Relaxed structures: Pnma PtGe(011) on Pnma CaH2(001)

1 cell of PtGe(011) on 2 of CaH2(001), with [100] along [100]; the film is strained by +2.2% and −0.7% in the plane and −1.1% along its normal. The learned potential PET-MAD placed the film on the substrate, for up to three pairs of terminations. DFT then relaxed up to 6 Å on each side of the interface, with the rest of the substrate held and the rest of the film rigid, and the same atoms of each slab alone.

The interface (24 Ca, 16 Ge, 48 H and 16 Pt atoms), relaxed in r2SCAN+rVV10:
104
Lattice="0 5.8846 0 -7.0857 0 0 0 0 44.8" pbc="T T F"
H -4.431 3.159 6.726
H -0.889 3.159 6.726
H -6.203 0.756 7.185
H -2.66 0.756 7.185
Ca -6.199 4.405 7.213
Ca -2.656 4.405 7.213
H -4.429 5.096 8.345
H -0.886 5.096 8.345
Ca -4.43 1.442 8.454
Ca -0.887 1.442 8.454
H -6.203 3.072 9.052
H -2.66 3.072 9.052
H -6.199 0.136 9.965
H -2.656 0.136 9.965
Ca -4.429 4.358 10.421
Ca -0.886 4.358 10.421
H -4.428 2.085 10.661
H -0.886 2.085 10.661
H -6.2 3.787 11.616
H -2.657 3.787 11.616
Ca -6.2 1.533 11.888
Ca -2.657 1.533 11.888
H -4.428 5.726 12.317
H -0.886 5.726 12.317
H -4.428 2.784 13.322
H -0.886 2.784 13.322
Ca -6.2 4.475 13.751
Ca -2.657 4.475 13.751
H -6.2 0.845 14.023
H -2.657 0.845 14.023
H -4.428 5.04 14.997
H -0.886 5.04 14.997
Ca -4.428 1.41 15.269
Ca -0.886 1.41 15.269
H -6.2 3.101 15.699
H -2.657 3.101 15.699
H -6.2 0.158 16.703
H -2.657 0.158 16.703
Ca -4.428 4.352 17.133
Ca -0.886 4.352 17.133
H -4.428 2.097 17.405
H -0.886 2.097 17.405
H -6.2 3.787 18.379
H -2.657 3.787 18.379
Ca -6.2 1.533 18.651
Ca -2.657 1.533 18.651
H -4.428 5.726 19.08
H -0.886 5.726 19.08
H -4.428 2.784 20.085
H -0.886 2.784 20.085
Ca -6.2 4.475 20.514
Ca -2.657 4.475 20.514
H -6.213 0.854 20.802
H -2.649 0.859 20.791
H -4.427 5.005 21.711
H -0.881 5.054 21.71
Ca -4.427 1.375 22.032
Ca -0.897 1.388 22.067
H -6.17 3.115 22.473
H -2.66 3.132 22.489
H -2.802 0.117 23.334
H -6.033 0.053 23.379
Ca -4.385 4.314 23.813
Ca -0.816 4.327 23.753
H -4.41 2.114 24.236
H -0.884 2.243 24.167
H -0.896 0.172 24.837
H -6.125 3.758 25.223
H -2.53 4.128 25.209
Ca -6.29 1.297 25.382
Ca -2.58 1.339 25.397
H -4.484 5.866 25.777
Ge -6.069 3.771 26.93
Ge -2.4 4.307 26.874
Pt -4.487 5.587 27.449
Pt -1.004 2.509 27.729
Pt -3.99 2.595 27.907
Pt -0.438 5.564 27.917
Ge -2.513 0.817 28.83
Ge -6.026 1.465 28.823
Ge -4.326 4.54 29.838
Ge -0.772 3.809 29.935
Pt -2.876 2.716 30.751
Pt -6.41 5.634 30.771
Pt -5.786 2.675 31.076
Pt -2.273 5.663 31.098
Ge -4.359 0.836 31.97
Ge -0.803 1.607 31.966
Ge -2.664 3.778 33.01
Ge -6.193 4.548 33.002
Pt -4.754 2.701 33.913
Pt -1.205 5.622 33.903
Pt -0.614 2.724 34.184
Pt -4.154 5.605 34.184
Ge -6.231 0.885 35.057
Ge -2.683 1.551 35.058
Ge -4.444 3.789 36.228
Ge -0.897 4.533 36.225
Pt -6.549 2.62 36.972
Pt -3.005 5.696 36.974
Pt -2.339 2.682 37.212
Pt -5.878 5.637 37.21
Ge -0.919 0.767 38.107
Ge -4.464 1.662 38.115

The slab of Pnma CaH2(001) alone (24 Ca and 48 H atoms), relaxed in r2SCAN+rVV10:
72
Lattice="0 5.8846 0 -7.0857 0 0 0 0 32" pbc="T T F"
H -4.431 3.159 6.537
H -0.889 3.159 6.537
H -6.203 0.756 6.995
H -2.66 0.756 6.995
Ca -6.199 4.405 7.024
Ca -2.656 4.405 7.024
H -4.429 5.096 8.155
H -0.886 5.096 8.155
Ca -4.43 1.442 8.264
Ca -0.887 1.442 8.264
H -6.203 3.072 8.863
H -2.66 3.072 8.863
H -6.199 0.136 9.775
H -2.656 0.136 9.775
Ca -4.429 4.358 10.231
Ca -0.886 4.358 10.231
H -4.428 2.085 10.472
H -0.886 2.085 10.472
H -6.2 3.787 11.426
H -2.657 3.787 11.426
Ca -6.2 1.533 11.698
Ca -2.657 1.533 11.698
H -4.428 5.726 12.128
H -0.886 5.726 12.128
H -4.428 2.784 13.132
H -0.886 2.784 13.132
Ca -6.2 4.475 13.561
Ca -2.657 4.475 13.561
H -6.2 0.845 13.834
H -2.657 0.845 13.834
H -4.428 5.04 14.808
H -0.886 5.04 14.808
Ca -4.428 1.41 15.08
Ca -0.886 1.41 15.08
H -6.2 3.101 15.509
H -2.657 3.101 15.509
H -6.2 0.158 16.514
H -2.657 0.158 16.514
Ca -4.428 4.352 16.943
Ca -0.886 4.352 16.943
H -4.428 2.097 17.215
H -0.886 2.097 17.215
H -6.2 3.787 18.189
H -2.657 3.787 18.189
Ca -6.2 1.533 18.462
Ca -2.657 1.533 18.462
H -4.428 5.726 18.891
H -0.886 5.726 18.891
H -4.428 2.784 19.895
H -0.886 2.784 19.895
Ca -6.2 4.475 20.325
Ca -2.657 4.475 20.325
H -6.2 0.84 20.57
H -2.657 0.84 20.57
H -4.429 5.018 21.574
H -0.886 5.018 21.574
Ca -4.429 1.408 21.779
Ca -0.886 1.408 21.779
H -6.2 3.074 22.269
H -2.658 3.075 22.27
H -6.2 0.128 23.168
H -2.658 0.127 23.168
Ca -4.429 4.369 23.76
Ca -0.887 4.369 23.761
H -4.429 2.132 23.881
H -0.886 2.133 23.881
Ca -6.2 1.453 24.997
Ca -2.657 1.453 24.998
H -6.201 3.685 25.043
H -2.658 3.684 25.042
H -4.429 0.183 25.476
H -0.886 0.183 25.478

The strained slab of Pnma PtGe(011) alone (16 Ge and 16 Pt atoms), relaxed in r2SCAN+rVV10:
32
Lattice="0 5.8846 0 -7.0857 0 0 0 0 25.6" pbc="T T F"
Ge -6.111 3.815 7.101
Ge -2.568 4.563 7.101
Pt -1.125 2.761 8.144
Pt -4.668 5.615 8.142
Pt -3.993 2.783 8.321
Pt -0.451 5.593 8.32
Ge -2.553 0.863 9.006
Ge -6.095 1.629 9.003
Ge -0.771 3.879 10.274
Ge -4.309 4.496 10.272
Pt -2.83 2.7 11.115
Pt -6.374 5.675 11.108
Pt -5.788 2.679 11.364
Pt -2.25 5.699 11.367
Ge -4.338 0.86 12.282
Ge -0.782 1.63 12.278
Ge -2.643 3.802 13.322
Ge -6.172 4.571 13.314
Pt -4.733 2.725 14.225
Pt -1.184 5.646 14.215
Pt -0.593 2.748 14.496
Pt -4.133 5.629 14.496
Ge -6.21 0.908 15.369
Ge -2.662 1.575 15.37
Ge -4.423 3.812 16.54
Ge -0.876 4.556 16.537
Pt -6.528 2.644 17.284
Pt -2.984 5.719 17.287
Pt -2.317 2.705 17.524
Pt -5.856 5.66 17.522
Ge -0.898 0.791 18.419
Ge -4.443 1.686 18.427
